Relaxed structures: In0.5Al0.1875Ga0.3125As/In0.1875Al0.8125As0.9375Sb0.0625 on InP(001)

Each layer is strained to the substrate's lattice, and an alloy is one quasirandom cell.

A superlattice of the two layers (Al23As46Ga6In19Sb2), relaxed in r2SCAN:
96
Lattice="8.3226 0 0 0 8.3226 0 0 0 34.5166" pbc="T T T"
In 4.202 0.008 0.719
In 8.283 0.008 0.714
Ga 4.17 4.163 0.764
In 8.321 4.155 0.775
As 2.079 0.005 2.226
As 2.195 4.164 2.181
As 6.134 4.232 2.242
As 6.244 8.246 2.347
Al 6.209 6.207 3.713
In 2.127 2.103 3.765
In 6.207 2.113 3.78
In 2.12 6.227 3.76
As 8.208 6.135 5.136
As 0.009 2.182 5.274
As 4.283 6.245 5.25
As 4.163 2.073 5.389
Ga 8.289 4.198 6.642
Ga 4.193 4.196 6.657
Ga 4.202 8.284 6.674
In 8.29 8.282 6.654
As 2.078 4.274 7.953
As 6.242 4.171 8.058
As 2.187 8.216 8.058
As 6.141 0.002 8.164
Al 2.114 6.212 9.446
In 2.111 2.117 9.455
Ga 6.207 2.117 9.455
Al 6.216 6.219 9.452
As 0 6.249 10.719
As 8.208 2.072 10.848
As 4.168 6.143 10.826
As 4.273 2.177 10.954
Ga 4.211 4.205 12.327
In 8.269 4.204 12.34
In 4.196 8.279 12.365
In 8.277 8.276 12.37
As 2.189 4.166 13.687
As 6.125 4.293 13.861
As 2.077 8.321 13.873
As 6.234 8.192 13.998
In 6.198 2.121 15.331
In 2.125 2.155 15.33
In 2.116 6.17 15.34
Al 6.195 6.199 15.417
As 8.321 2.225 16.824
As 8.245 6.089 16.779
As 4.224 6.211 16.916
As 4.162 2.105 16.96
In 0.052 8.314 18.168
Al 4.093 8.318 18.221
Al 4.178 4.16 18.325
Al 8.296 4.162 18.303
As 2.072 4.083 19.628
As 2.161 0.084 19.693
As 6.244 4.171 19.728
Sb 6.166 8.304 19.792
Al 2.092 2.102 21.104
In 2.091 6.227 21.144
Al 6.24 2.19 21.181
Al 6.238 6.124 21.236
As 0.007 2.096 22.499
As 4.16 2.106 22.51
As 8.249 6.226 22.637
As 4.24 6.222 22.651
Al 4.193 0.038 23.906
Al 8.291 0.036 23.904
Al 4.175 4.126 23.922
Al 8.306 4.125 23.924
As 2.08 0.097 25.204
As 2.087 4.059 25.189
As 6.242 0.011 25.318
As 6.23 4.146 25.299
Al 2.09 2.102 26.639
In 2.092 6.219 26.645
Al 6.23 2.09 26.665
Al 6.227 6.228 26.675
As 4.156 2.097 28.024
As 0.003 2.182 27.961
As 8.235 6.144 28.083
As 4.242 6.231 28.146
Al 4.103 0.039 29.402
In 0.044 0.041 29.466
Al 4.182 4.125 29.468
Al 8.301 4.122 29.47
As 2.084 4.054 30.78
As 2.204 0.112 30.921
As 6.241 4.129 30.877
Sb 6.12 0.011 31.044
Al 2.125 2.133 32.327
In 2.123 6.2 32.292
Al 6.223 2.224 32.424
Al 6.219 6.082 32.381
As 0.025 2.111 33.661
As 8.251 6.214 33.711
As 4.16 2.217 33.779
As 4.248 6.113 33.823
